Relaxed point defects in Ge3Li6CdTe2S4Se4 (Pc)

Each is one defect in a periodic cell, named by the atoms that it adds and removes. Nearby atoms may have rearranged, and its site needn't be the most stable one. Unless it was free, the lattice is the bulk crystal's, which may come from another functional.

S in place of one Li atom (Cd4Ge12Li23S17Se16Te8, charge -1), loosely relaxed in r2SCAN:
80
Lattice="3.9624 7.0419 -9.8211 3.9624 -7.0419 -9.8211 -13.9395 0 0.0647" pbc="T T T"
Li 4.287 1 -17.297
Te -4.873 1.115 -17.312
Li -4.525 -1.621 -16.521
Se 0.526 -1.212 -16.49
S -6.801 -2.316 -16.221
Li 0.756 1.168 -15.531
Se -1.596 2.111 -15.541
Li -6.491 2.555 -15.262
S 5.551 0.957 -15.221
Cd -1.017 -2.549 -14.781
Ge -7.926 -1.152 -14.735
Te 3.753 -2.422 -14.355
Se -3.273 -1.182 -14.384
Li -3.019 1.268 -13.61
Li 4.079 1.847 -13.425
S 1.705 1.155 -13.308
S -5.024 2.55 -13.31
Ge -4.496 -2.448 -12.818
Ge -4.576 4.637 -12.806
Se 0.119 -2.563 -12.405
Te -6.743 -1.215 -12.377
Se 0.194 4.529 -12.387
Li 2.172 -1.073 -12.323
Ge 0.578 -4.788 -11.786
Ge 0.528 2.266 -11.845
Li -6.557 1.693 -11.671
Li -6.382 -5.401 -11.637
Se -1.511 1.112 -11.526
S -8.724 -4.973 -11.378
S -8.677 2.838 -11.391
S 4.33 -0.275 -11.203
Se -3.538 -2.174 -10.657
Se -3.542 4.907 -10.68
Li -1.164 -1.281 -10.585
Li -1.152 5.774 -10.602
Li -8.514 -2.795 -10.359
S 3.268 -1.794 -10.305
Li -8.296 4.875 -10.288
S 3.503 6.008 -10.338
Ge -9.766 1.587 -9.976
Ge 3.954 -5.961 -9.945
Cd -2.96 -4.599 -9.766
Cd -3.028 2.468 -9.797
Te 1.797 -4.563 -9.46
Se -5.356 1.178 -9.486
Te 1.737 2.335 -9.49
Se -5.299 -5.898 -9.424
Li -4.998 -1.306 -8.753
Li -4.941 5.736 -8.736
Li 2.08 5.085 -8.586
S -7.007 -2.602 -8.431
S -0.181 -1.386 -8.411
S -0.19 5.854 -8.373
S -6.942 4.507 -8.301
Ge -6.559 -4.667 -7.852
Ge -6.545 2.396 -7.854
Li 0.356 0.748 -7.558
Te -8.848 1.185 -7.543
Se -1.673 2.454 -7.507
Se -1.792 -4.61 -7.39
Ge -1.415 -2.323 -6.915
Ge -1.36 4.718 -6.905
Li -8.561 -1.667 -6.813
Se -3.48 -1.163 -6.672
S -10.802 -2.339 -6.444
Li -3.096 1.202 -5.753
Se -5.503 2.04 -5.764
S 1.572 0.946 -5.509
Li -10.461 2.506 -5.437
Ge -11.891 -1.168 -5.004
Cd -4.991 -2.466 -4.935
Te -0.227 -2.398 -4.551
Se -7.314 -1.196 -4.607
Li -6.915 1.219 -3.798
Li 0.116 1.832 -3.737
S -2.215 1.168 -3.481
S -8.908 2.513 -3.536
Te -10.727 -1.036 -2.618
Li -1.693 -0.996 -2.586
Se -5.438 1.088 -1.702

S in place of one Li atom (Cd4Ge12Li23S17Se16Te8, charge -3), relaxed in r2SCAN:
80
Lattice="3.9624 7.0419 -9.8211 3.9624 -7.0419 -9.8211 -13.9395 0 0.0647" pbc="T T T"
Li 4.286 0.948 -17.237
Te -4.777 1.167 -17.233
Li -4.373 -1.59 -16.532
Se 0.602 -1.133 -16.408
S -6.658 -2.3 -16.204
Se -1.557 1.97 -15.559
Li 0.87 1.238 -15.52
S 5.722 0.974 -15.285
Li -6.262 2.671 -14.995
Ge -7.869 -1.158 -14.765
Cd -1.02 -2.433 -14.737
Te 3.863 -2.503 -14.427
Se -3.288 -1.124 -14.295
Li 4.292 1.995 -13.561
S 2.046 1.202 -13.382
S -4.608 2.129 -13.175
Ge -4.513 -2.487 -12.84
S -5.869 3.754 -12.767
Li 2.386 -1.011 -12.515
Se 0.324 -2.569 -12.414
Te -6.812 -1.281 -12.359
Se 0.403 4.481 -12.433
Ge 0.677 -4.83 -11.869
Se -1.198 0.959 -11.908
Ge 0.764 2.216 -11.9
Li -6.558 -5.453 -11.715
Li -6.404 1.513 -11.67
S -8.7 2.214 -11.294
S -8.847 -4.631 -11.21
Cd -3.19 2.352 -10.901
Li -1.162 -1.305 -10.756
Se -3.509 -2.277 -10.691
Li -0.947 5.715 -10.595
Se -3.252 4.88 -10.508
S 3.582 -1.025 -10.405
Li -8.405 4.455 -10.401
Li -8.438 -2.513 -10.246
S 3.519 6.066 -10.213
Cd -3.005 -4.781 -9.953
Ge -9.871 1.067 -9.851
Ge -9.914 -5.902 -9.763
Se -5.346 -6.006 -9.552
Se -5.218 1.113 -9.487
Te 1.829 2.338 -9.481
Te 1.744 -4.671 -9.444
Li -4.919 -1.332 -8.78
Li 2.105 -1.92 -8.66
Li -4.799 5.635 -8.702
S -0.245 -1.282 -8.543
Li 2.144 5.071 -8.505
S -6.894 -2.616 -8.407
S -6.923 4.454 -8.433
S -0.109 5.834 -8.32
Ge -6.417 -4.705 -7.872
Ge -6.436 2.373 -7.919
Li 0.117 0.943 -7.697
Se -1.85 2.504 -7.7
Se -1.79 -4.654 -7.591
Te -8.695 1.055 -7.493
Ge -1.455 -2.379 -7.061
Ge -1.372 4.64 -6.952
Li -8.346 -1.715 -6.68
Se -3.478 -1.226 -6.701
S -10.692 -2.286 -6.496
S 1.601 1.046 -5.839
Li -3.027 1.199 -5.828
Se -5.417 2.154 -5.788
Li -10.361 2.48 -5.536
Ge 2.016 -1.037 -5.216
Cd -4.97 -2.624 -4.9
Te -0.2 -2.381 -4.791
Se -7.127 -1.216 -4.599
Li -6.869 1.195 -3.964
Li 0.403 1.618 -3.682
S -2.049 1.149 -3.523
S -8.926 2.467 -3.544
Ge -8.57 -1.25 -2.552
Li -1.46 -1.012 -2.605
Te -11.776 -0.767 -2.636
Se -5.329 1.026 -1.847

S in place of one Li atom (Cd4Ge12Li23S17Se16Te8, charge +2, atomic moments summing to 0.6 μB), loosely relaxed in r2SCAN:
80
Lattice="3.9624 7.0419 -9.8211 3.9624 -7.0419 -9.8211 -13.9395 0 0.0647" pbc="T T T"
Te -4.83 1.123 -17.373
Li 4.266 0.992 -17.307
Li -4.56 -1.599 -16.627
Se 0.513 -1.12 -16.472
S -6.812 -2.298 -16.299
Se -1.596 2.187 -15.571
Li 0.788 1.271 -15.549
Li -6.413 2.468 -15.358
S 5.607 1.01 -15.285
Ge 5.976 -1.119 -14.934
Cd -0.977 -2.534 -14.79
Se -3.341 -1.248 -14.454
Te 3.761 -2.376 -14.371
Li -2.721 1.046 -13.654
Li 4.114 1.877 -13.527
S -5.052 -4.49 -13.325
S 1.793 1.213 -13.335
S -4.639 2.587 -13.156
Ge -4.503 -2.439 -12.8
Ge -4.468 4.86 -12.664
Se 0.239 -2.505 -12.448
Te -6.862 -1.24 -12.432
Li 2.253 -0.953 -12.429
Se 0.229 4.556 -12.369
Ge 0.596 -4.756 -11.878
S -6.055 1.925 -11.763
Ge 0.638 2.3 -11.835
Li -6.49 -5.476 -11.644
Se -1.398 1.119 -11.536
S -8.761 -4.77 -11.381
S -8.826 2.106 -11.253
Se -3.504 -2.105 -10.697
Li -1.094 -1.281 -10.647
Li -1.088 5.918 -10.632
Se -3.49 5.072 -10.547
S 3.583 6.041 -10.469
S 3.44 -1.086 -10.351
Li -8.568 4.382 -10.434
Li -8.615 -2.625 -10.261
Ge 4.021 -5.944 -10.001
Ge 3.888 1.004 -9.899
Cd -2.694 2.664 -9.868
Cd -2.951 -4.568 -9.842
Se -5.23 1.352 -9.684
Se -5.285 -5.841 -9.465
Te 1.774 -4.709 -9.519
Te 1.747 2.409 -9.455
Li -4.965 -1.449 -8.785
Li 2.122 5.181 -8.688
Li -5.025 5.826 -8.667
Li 2.085 -2.01 -8.564
S -7.08 4.573 -8.528
S -7.023 -2.555 -8.436
S -0.184 -1.219 -8.411
S -0.191 5.871 -8.385
Ge -6.682 2.52 -7.982
Ge -6.543 -4.629 -7.895
Se -1.757 -4.547 -7.477
Li 0.304 0.935 -7.508
Te -8.808 1.102 -7.524
Se -1.728 2.516 -7.448
Ge -1.395 -2.291 -6.941
Ge -1.389 4.789 -6.908
Li -8.439 -1.641 -6.736
Se -3.458 -1.124 -6.727
S -10.695 -2.345 -6.395
Se -5.529 2.099 -5.968
Li -3.129 1.214 -5.756
S 1.659 0.945 -5.517
Li -10.426 2.546 -5.492
Ge -11.879 -1.159 -4.984
Cd -4.895 -2.439 -4.921
Te -0.196 -2.393 -4.588
Se -7.256 -1.144 -4.554
Li -6.952 1.36 -3.908
Li 0.159 1.86 -3.77
S -2.179 1.202 -3.547
Li -1.691 -0.955 -2.654
Te -10.822 -1.241 -2.563
Se -5.441 1.177 -1.828

S in place of one Li atom (Cd4Ge12Li23S17Se16Te8, charge -2, atomic moments summing to 0.6 μB), loosely relaxed in r2SCAN:
80
Lattice="3.9624 7.0419 -9.8211 3.9624 -7.0419 -9.8211 -13.9395 0 0.0647" pbc="T T T"
Te -4.793 1.122 -17.331
Li 4.293 0.947 -17.237
Li -4.383 -1.621 -16.526
Se 0.578 -1.108 -16.447
S -6.684 -2.317 -16.257
Se -1.605 1.994 -15.559
Li 0.836 1.244 -15.482
S 5.729 0.953 -15.289
Li -6.269 2.568 -15.14
Ge -7.869 -1.183 -14.797
Cd -1.008 -2.394 -14.734
Te 3.804 -2.434 -14.47
Se -3.294 -1.124 -14.291
Li 4.319 1.949 -13.538
S 2.045 1.232 -13.367
S -4.601 1.794 -13.185
S -5.819 3.458 -12.893
Ge -4.492 -2.475 -12.815
Li 2.357 -0.98 -12.489
Se 0.292 -2.536 -12.388
Te -6.859 -1.392 -12.392
Se 0.32 4.482 -12.402
Ge 0.641 -4.797 -11.859
Se -1.19 0.946 -11.905
Ge 0.753 2.223 -11.886
Li -6.524 -5.174 -11.655
Li -6.451 1.315 -11.651
S -8.869 -4.67 -11.31
S -8.673 2.214 -11.282
Cd -3.227 2.227 -10.853
Se -3.501 -2.219 -10.66
Li -1.135 -1.281 -10.67
Li -1.035 5.739 -10.601
Li -8.372 4.492 -10.452
Se -3.344 4.807 -10.528
S 3.579 -1.009 -10.398
S 3.563 6.032 -10.38
Li -8.496 -2.56 -10.262
Ge -9.913 -5.947 -9.856
Cd -2.949 -4.677 -9.855
Ge -9.876 1.086 -9.85
Se -5.295 -5.943 -9.548
Te 1.768 -4.702 -9.463
Se -5.266 1.077 -9.45
Te 1.825 2.357 -9.486
Li -4.914 -1.345 -8.717
Li -4.857 5.674 -8.709
Li 2.134 -1.918 -8.628
Li 2.161 5.104 -8.606
S -6.914 -2.628 -8.436
S -0.191 -1.252 -8.447
S -6.943 4.462 -8.446
S -0.124 5.859 -8.368
Ge -6.447 -4.709 -7.879
Ge -6.452 2.391 -7.901
Se -1.845 2.523 -7.746
Li 0.158 0.984 -7.623
Se -1.747 -4.6 -7.477
Te -8.715 1.091 -7.497
Ge -1.395 4.673 -7.007
Ge -1.382 -2.332 -6.949
Li -8.375 -1.668 -6.752
Se -3.425 -1.201 -6.639
S -10.7 -2.242 -6.438
Li -3.048 1.266 -5.86
Se -5.421 2.195 -5.777
S 1.571 1.059 -5.682
Li -10.366 2.493 -5.504
Ge 2.055 -1.013 -5.101
Cd -4.928 -2.636 -4.914
Se -7.108 -1.175 -4.672
Te -0.137 -2.365 -4.637
Li -6.831 1.235 -3.928
Li 0.212 1.87 -3.769
S -2.13 1.181 -3.546
S -8.876 2.476 -3.538
Ge -8.525 -1.655 -2.729
Li -1.632 -0.984 -2.638
Te -11.189 -0.727 -2.579
Se -5.367 1.073 -1.791

S in place of one Cd atom (Cd3Ge12Li24S17Se16Te8, charge +2), loosely relaxed in r2SCAN:
80
Lattice="3.9624 7.0419 -9.8211 3.9624 -7.0419 -9.8211 -13.9395 0 0.0647" pbc="T T T"
Li 4.301 0.917 -17.388
Te -4.794 1.162 -17.304
Li -4.45 -1.661 -16.587
Se 0.501 -1.15 -16.495
S -6.751 -2.268 -16.303
Li 0.879 1.203 -15.566
Se -1.506 2.452 -15.493
S 5.585 0.991 -15.371
Li -6.482 2.555 -15.311
Ge -7.89 -1.103 -14.84
Cd -0.982 -2.511 -14.739
Te 3.816 -2.38 -14.424
Se -3.279 -1.156 -14.412
Li -2.987 1.247 -13.568
Li 4.137 1.835 -13.583
S 1.799 1.12 -13.357
S -4.97 -4.459 -13.335
S -5.016 2.493 -13.343
Ge -4.528 -2.374 -12.809
Ge -4.576 4.531 -12.737
Te -6.801 -1.132 -12.454
Li 2.316 -1.032 -12.452
Se 0.214 4.429 -12.504
Se 0.255 -2.516 -12.387
Ge 0.58 2.132 -11.868
Ge 0.627 -4.768 -11.835
Li -6.471 1.572 -11.651
Li -6.378 -5.348 -11.603
Se -1.478 1.072 -11.541
S -8.699 -4.78 -11.364
S -8.745 2.284 -11.395
Se -3.534 -2.099 -10.671
Li -1.147 -1.312 -10.651
Se -3.527 4.878 -10.662
Li -1.183 5.809 -10.668
Li -8.491 -2.518 -10.485
S 3.554 -0.961 -10.406
Li -8.426 4.487 -10.404
S 3.612 6.06 -10.415
Ge -9.869 -5.92 -9.91
Cd -2.913 -4.518 -9.857
Ge -9.893 1.137 -9.93
Cd -2.966 2.445 -9.772
Te 1.789 2.446 -9.562
Te 1.832 -4.652 -9.488
Se -5.284 1.152 -9.466
Se -5.237 -5.821 -9.337
Li -4.987 -1.276 -8.777
Li 2.088 -1.863 -8.654
Li -4.973 5.721 -8.73
Li 2.131 5.217 -8.639
S -7.034 -2.459 -8.493
S -6.972 4.474 -8.457
S -0.221 5.805 -8.453
S -0.287 -1.173 -8.376
Ge -6.598 -4.509 -7.968
Ge -6.527 2.403 -7.9
Se -1.703 -4.591 -7.483
Li 0.304 0.999 -7.52
Te -8.819 1.185 -7.53
Se -1.746 2.482 -7.438
Ge -1.321 -2.374 -6.872
Ge -1.391 4.756 -6.919
Li -8.513 -1.552 -6.84
Se -3.456 -1.252 -6.625
S -10.747 -2.283 -6.468
Se -5.534 2.099 -5.768
Li -3.165 1.255 -5.699
S 1.625 1.004 -5.526
Li -10.411 2.582 -5.467
Ge -11.848 -1.086 -5.009
S -5.03 -2.461 -4.927
Se -7.272 -1.279 -4.56
Te -0.13 -2.396 -4.548
Li -6.909 1.347 -3.806
Li 0.17 1.907 -3.75
S -2.155 1.198 -3.516
Te -10.693 -1.08 -2.645
Li -1.622 -0.93 -2.644
Se -5.399 1.129 -1.757

S in place of one Cd atom (Cd3Ge12Li24S17Se16Te8, charge +1, atomic moments summing to 0.6 μB), relaxed in r2SCAN:
80
Lattice="3.9624 7.0419 -9.8211 3.9624 -7.0419 -9.8211 -13.9395 0 0.0647" pbc="T T T"
Li 4.319 0.91 -17.385
Te -4.81 1.169 -17.327
Li -4.456 -1.635 -16.575
Se 0.509 -1.112 -16.457
S -6.752 -2.264 -16.29
Se -1.555 2.545 -15.577
Li 0.888 1.294 -15.536
S 5.583 0.991 -15.351
Li -6.468 2.546 -15.273
Ge -7.898 -1.106 -14.827
Cd -0.983 -2.503 -14.736
Te 3.8 -2.372 -14.395
Se -3.27 -1.13 -14.404
Li -2.971 1.307 -13.55
Li 4.126 1.86 -13.568
S -4.955 -4.461 -13.36
S 1.793 1.196 -13.32
S -5.037 2.49 -13.288
Ge -4.505 -2.382 -12.815
Ge -4.629 4.545 -12.685
Se 0.256 -2.521 -12.394
Te -6.792 -1.153 -12.448
Li 2.282 -0.97 -12.444
Se 0.263 4.526 -12.367
Ge 0.611 -4.779 -11.847
Ge 0.605 2.267 -11.821
Li -6.396 -5.393 -11.66
Li -6.486 1.551 -11.624
Se -1.446 1.132 -11.534
S -8.714 -4.792 -11.379
S -8.748 2.274 -11.37
Se -3.512 -2.112 -10.681
Li -1.123 -1.258 -10.656
Li -1.178 5.769 -10.656
Se -3.558 4.889 -10.617
Li -8.48 -2.537 -10.506
S 3.582 -0.982 -10.429
Li -8.438 4.471 -10.381
S 3.607 6.042 -10.417
Ge -9.879 -5.938 -9.923
Cd -2.918 -4.543 -9.857
Ge -9.887 1.112 -9.907
Cd -2.954 2.451 -9.768
Te 1.832 -4.673 -9.508
Se -5.279 1.155 -9.453
Te 1.816 2.4 -9.484
Se -5.262 -5.828 -9.399
Li -4.961 -1.288 -8.778
Li 2.179 -1.906 -8.654
Li 2.126 5.158 -8.654
Li -4.982 5.744 -8.692
S -7.045 -2.455 -8.537
S -0.133 -1.216 -8.436
S -6.977 4.464 -8.429
S -0.213 5.799 -8.427
Ge -6.605 -4.51 -8.004
Ge -6.517 2.392 -7.876
Se -1.667 -4.595 -7.506
Li 0.304 0.963 -7.513
Te -8.798 1.154 -7.515
Se -1.753 2.488 -7.412
Ge -1.265 -2.353 -6.948
Ge -1.396 4.762 -6.899
Li -8.498 -1.584 -6.821
Se -3.355 -1.253 -6.744
S -10.731 -2.301 -6.437
Se -5.515 2.098 -5.75
Li -3.162 1.171 -5.717
S 1.639 0.989 -5.512
Li -10.402 2.572 -5.486
S -5.247 -2.341 -5.288
Ge -11.861 -1.11 -4.988
Te -0.145 -2.402 -4.58
Se -7.396 -1.291 -4.527
Li -6.922 1.274 -3.824
Li 0.16 1.898 -3.76
S -2.157 1.185 -3.514
Te -10.784 -1.12 -2.582
Li -1.647 -0.972 -2.639
Se -5.406 1.11 -1.762

S in place of one Ge atom (Cd4Ge11Li24S17Se16Te8, charge +2), relaxed in r2SCAN:
80
Lattice="3.9624 7.0419 -9.8211 3.9624 -7.0419 -9.8211 -13.9395 0 0.0647" pbc="T T T"
Te -4.712 1.031 -17.325
Li 4.075 0.609 -17.091
Li -4.473 -1.803 -16.577
Se 0.517 -1.199 -16.519
S -6.792 -2.29 -16.262
Se -1.504 2.136 -15.598
Li 0.734 1.018 -15.419
S 5.579 0.979 -15.341
Li -6.481 2.582 -15.343
Cd -1.071 -2.493 -14.802
Ge -7.928 -1.127 -14.792
Te 3.756 -2.379 -14.369
Se -3.358 -1.116 -14.436
Li -2.951 1.303 -13.646
Li 4.161 1.899 -13.561
S -4.986 2.524 -13.418
S -5.027 -4.431 -13.331
S 1.843 1.25 -13.342
Ge -4.578 -2.341 -12.833
Ge -4.505 4.578 -12.83
Se 0.136 -2.448 -12.418
Te -6.852 -1.142 -12.407
Li 2.228 -0.939 -12.446
Se 0.303 4.597 -12.384
Ge 0.371 -4.688 -11.797
Ge 0.644 2.331 -11.846
Li -6.371 -5.532 -11.67
Li -6.424 1.615 -11.707
Se -1.408 1.194 -11.611
S -8.713 2.276 -11.382
S -8.722 -4.933 -11.148
Se -3.539 -2.051 -10.721
Se -3.522 4.848 -10.695
Li -1.189 5.767 -10.671
Li -1.149 -1.141 -10.648
S 3.574 -0.988 -10.454
Li -8.458 -2.513 -10.364
Li -8.275 4.437 -10.403
S 3.758 6.183 -10.318
Cd -3.111 -4.557 -10.202
Ge -9.856 1.106 -9.921
S -9.867 -5.936 -9.806
Cd -2.929 2.428 -9.798
Se -5.225 -5.925 -9.453
Se -5.258 1.133 -9.516
Te 1.896 2.473 -9.533
Te 1.097 -4.563 -9.189
Li -4.985 -1.296 -8.785
Li -4.933 5.668 -8.77
Li 2.101 -1.747 -8.649
Li 2.112 5.187 -8.584
S -6.979 -2.595 -8.447
S -0.122 -0.853 -8.446
S -6.936 4.432 -8.418
S -0.242 5.674 -8.436
Se -1.241 -4.318 -8.066
Ge -6.445 -4.639 -7.91
Ge -6.479 2.345 -7.915
Te -8.755 1.096 -7.543
Li 0.442 1.22 -7.435
Se -1.786 2.388 -7.39
Ge -1.22 -2.044 -7.011
Ge -1.42 4.636 -6.896
Li -8.434 -1.65 -6.769
Se -3.407 -1.242 -6.735
S -10.746 -2.233 -6.489
Se -5.497 2.079 -5.774
Li -3.125 1.137 -5.582
Li -10.383 2.537 -5.505
S 1.641 1.041 -5.372
Ge -11.834 -1.082 -4.977
Cd -4.927 -2.465 -4.879
Te -0.163 -2.337 -4.63
Se -7.259 -1.204 -4.594
Li -7.058 1.287 -3.98
Li 0.129 1.943 -3.654
S -2.169 1.289 -3.271
Te -10.721 -1.188 -2.616
Li -1.642 -0.912 -2.557
Se -5.543 1.053 -1.928

S in place of one Ge atom (Cd4Ge11Li24S17Se16Te8, charge +1, atomic moments summing to 0.6 μB), loosely relaxed in r2SCAN:
80
Lattice="3.9624 7.0419 -9.8211 3.9624 -7.0419 -9.8211 -13.9395 0 0.0647" pbc="T T T"
Li 4.146 0.648 -17.083
Te -4.704 1.077 -17.063
Li -4.461 -1.687 -16.568
Se 0.515 -1.204 -16.495
S -6.776 -2.282 -16.265
Li 0.838 1.063 -15.48
Se -1.391 2.164 -15.549
S 5.607 0.981 -15.291
Li -6.407 2.57 -15.312
Ge -7.907 -1.133 -14.779
Cd -1.034 -2.509 -14.747
Te 3.766 -2.383 -14.387
Se -3.327 -1.178 -14.378
Li -2.933 1.309 -13.707
Li 4.174 1.919 -13.532
S -5.052 -4.467 -13.28
S 1.856 1.248 -13.333
S -4.964 2.549 -13.339
Ge -4.56 -2.385 -12.781
Ge -4.51 4.615 -12.786
Se 0.185 -2.483 -12.378
Te -6.842 -1.159 -12.389
Li 2.256 -0.946 -12.445
Se 0.277 4.594 -12.362
Ge 0.429 -4.75 -11.831
Ge 0.634 2.326 -11.85
Li -6.432 1.607 -11.68
Li -6.497 -5.453 -11.606
Se -1.414 1.176 -11.614
S -8.913 -4.828 -11.359
S -8.71 2.299 -11.348
Se -3.537 -2.094 -10.666
Li -1.151 -1.172 -10.639
Se -3.529 4.877 -10.65
Li -1.191 5.794 -10.649
S 3.595 -0.979 -10.453
S 3.613 6.244 -10.472
Li -8.368 4.51 -10.396
Li -8.461 -2.564 -10.342
Cd -3.093 -4.601 -10.051
S 3.93 -5.86 -10.041
Ge -9.869 1.116 -9.906
Cd -2.948 2.432 -9.83
Se -5.271 1.136 -9.487
Te 1.882 2.484 -9.529
Se -5.294 -5.906 -9.421
Te 1.347 -4.726 -9.295
Li -5.012 -1.324 -8.762
Li 2.129 -1.852 -8.676
Li -4.97 5.714 -8.744
Li 2.153 5.247 -8.627
S -0.08 -0.911 -8.462
S -6.991 -2.619 -8.407
S -6.973 4.449 -8.425
S -0.227 5.713 -8.422
Se -1.194 -4.368 -8.035
Ge -6.509 2.368 -7.91
Ge -6.497 -4.672 -7.798
Te -8.774 1.104 -7.525
Li 0.44 1.176 -7.484
Se -1.761 2.403 -7.437
Ge -1.197 -2.126 -7.046
Ge -1.414 4.651 -6.909
Li -8.43 -1.655 -6.755
Se -3.371 -1.255 -6.766
S -10.731 -2.26 -6.477
Se -5.523 2.089 -5.772
Li -3.171 1.143 -5.715
Li -10.363 2.553 -5.486
S 1.665 1.032 -5.444
Ge -11.828 -1.085 -4.992
Cd -4.901 -2.431 -4.884
Te -0.147 -2.349 -4.647
Se -7.257 -1.196 -4.573
Li -7.06 1.287 -3.941
Li 0.058 1.904 -3.812
S -2.243 1.248 -3.451
Li -1.686 -0.919 -2.683
Te -10.739 -1.151 -2.615
Se -5.543 1.069 -1.894

Se in place of one Li atom (Cd4Ge12Li23S16Se17Te8, charge +1), relaxed in r2SCAN:
80
Lattice="3.9624 7.0419 -9.8211 3.9624 -7.0419 -9.8211 -13.9395 0 0.0647" pbc="T T T"
Li 4.288 0.953 -17.292
Te -4.837 1.115 -17.338
Li -4.551 -1.608 -16.571
Se 0.506 -1.129 -16.489
S -6.799 -2.335 -16.292
Li 0.803 1.24 -15.55
Se -1.582 2.136 -15.58
S 5.62 0.945 -15.275
Li -6.443 2.495 -15.322
Ge -7.905 -1.184 -14.789
Cd -0.984 -2.463 -14.739
Te 3.757 -2.401 -14.404
Se -3.343 -1.241 -14.402
Li -2.887 1.138 -13.661
Li 4.111 1.866 -13.579
S 1.791 1.18 -13.327
S -4.781 2.684 -13.304
Ge -4.567 -2.507 -12.822
Ge -4.451 4.854 -12.785
Se 0.254 -2.509 -12.397
Te -6.85 -1.34 -12.41
Li 2.29 -0.982 -12.433
Se 0.239 4.525 -12.402
Ge 0.605 -4.768 -11.841
Ge 0.604 2.268 -11.848
Li -6.462 -5.378 -11.69
Se -1.45 1.111 -11.58
Se -6.342 2.18 -11.597
S -8.776 -4.799 -11.376
S -8.943 2.333 -11.257
Se -3.532 -2.166 -10.709
Li -1.157 -1.284 -10.657
Se -3.505 5.034 -10.635
Li -1.096 5.846 -10.647
Li -8.487 -2.617 -10.386
S 3.554 -1.032 -10.384
Li -8.433 4.547 -10.393
S 3.576 6.023 -10.425
Ge 4.026 -5.959 -9.976
Ge 3.937 1.055 -9.873
Cd -2.8 2.618 -9.898
Cd -2.964 -4.592 -9.819
Se -5.289 1.306 -9.565
Se -5.306 -5.862 -9.488
Te 1.789 -4.698 -9.488
Te 1.725 2.369 -9.463
Li -4.991 -1.427 -8.828
Li 2.114 5.146 -8.654
Li -4.981 5.808 -8.708
Li 2.118 -1.972 -8.628
S -7.02 -2.58 -8.438
S -0.185 -1.234 -8.438
S -7.021 4.565 -8.43
S -0.201 5.852 -8.404
Ge -6.545 -4.653 -7.897
Ge -6.602 2.516 -7.867
Se -1.739 -4.565 -7.462
Li 0.265 0.927 -7.534
Te -8.782 1.123 -7.489
Se -1.751 2.508 -7.498
Ge -1.388 -2.3 -6.952
Ge -1.397 4.773 -6.917
Li -8.438 -1.645 -6.756
Se -3.456 -1.141 -6.746
S -10.712 -2.313 -6.431
Se -5.464 2.127 -5.855
Li -3.094 1.2 -5.762
S 1.614 0.985 -5.552
Li -10.414 2.527 -5.457
Cd -4.913 -2.475 -4.954
Ge -11.878 -1.111 -5.016
Te -0.185 -2.376 -4.596
Se -7.199 -1.09 -4.622
Li -6.836 1.323 -3.858
Li 0.139 1.872 -3.767
S -8.89 2.447 -3.555
S -2.186 1.181 -3.52
Te -10.767 -1.107 -2.625
Li -1.68 -0.974 -2.623
Se -5.411 1.142 -1.763

Se in place of one Li atom (Cd4Ge12Li23S16Se17Te8, charge +3), loosely relaxed in r2SCAN:
80
Lattice="3.9624 7.0419 -9.8211 3.9624 -7.0419 -9.8211 -13.9395 0 0.0647" pbc="T T T"
Te -4.804 1.132 -17.382
Li 4.263 1.007 -17.33
Li -4.504 -1.552 -16.582
Se 0.538 -1.124 -16.495
S -6.78 -2.193 -16.297
Li 0.836 1.269 -15.571
Se -1.53 2.18 -15.599
Li -6.38 2.539 -15.425
S 5.606 1.094 -15.279
Ge 5.959 -1.031 -14.974
Cd -0.899 -2.54 -14.792
Te 3.802 -2.355 -14.386
Se -3.227 -1.172 -14.438
Li -2.743 1.194 -13.661
Li 4.073 1.977 -13.598
S -4.767 2.526 -13.417
S -5.166 -4.29 -13.286
S 1.818 1.225 -13.342
Ge -4.336 -2.335 -12.765
Ge -4.507 4.685 -12.747
Li 2.26 -0.945 -12.464
Se 0.264 -2.508 -12.435
Te -6.792 -1.129 -12.4
Se 0.213 4.57 -12.383
Ge 0.596 -4.764 -11.875
Ge 0.627 2.321 -11.879
Se -6.45 1.561 -11.709
Li -6.483 -5.478 -11.609
Se -1.373 1.094 -11.564
S -8.74 -4.753 -11.386
S -8.841 2.153 -11.207
Li -1.169 5.89 -10.651
Se -3.427 -2.068 -10.639
Li -1.022 -1.265 -10.633
Se -3.553 4.926 -10.611
S 3.595 6.059 -10.485
S 3.466 -1.094 -10.384
Li -8.518 4.499 -10.39
Li -8.619 -2.664 -10.197
Ge -9.896 -5.93 -9.943
Cd -2.684 2.587 -9.879
Cd -2.931 -4.584 -9.825
Ge 3.878 0.948 -9.803
Se -5.253 -5.868 -9.471
Te 1.782 -4.71 -9.519
Se -5.312 1.22 -9.534
Te 1.812 2.462 -9.51
Li -4.957 -1.454 -8.747
Li 2.143 5.263 -8.696
Li -5.003 5.778 -8.695
Li 2.054 -2.013 -8.597
S -7.067 4.521 -8.469
S -6.997 -2.567 -8.439
S -0.177 -1.158 -8.397
S -0.185 5.875 -8.417
Ge -6.503 -4.64 -7.901
Ge -6.722 2.478 -7.866
Se -1.726 -4.511 -7.478
Li 0.342 0.979 -7.485
Se -1.717 2.509 -7.452
Te -8.844 1.051 -7.438
Ge -1.394 -2.25 -6.945
Ge -1.372 4.789 -6.937
Li -8.408 -1.717 -6.707
Se -3.462 -1.101 -6.718
S -10.712 -2.284 -6.447
Se -5.569 2.076 -5.865
Li -3.134 1.222 -5.744
S 1.669 0.987 -5.485
Li -10.478 2.632 -5.512
Ge -11.876 -1.13 -4.997
Cd -4.925 -2.43 -4.939
Te -0.206 -2.335 -4.586
Se -7.279 -1.16 -4.535
Li -7.083 1.357 -3.835
Li 0.161 1.852 -3.748
S -2.177 1.215 -3.55
Te -10.799 -1.259 -2.586
Li -1.712 -0.934 -2.646
Se -5.455 1.18 -1.837
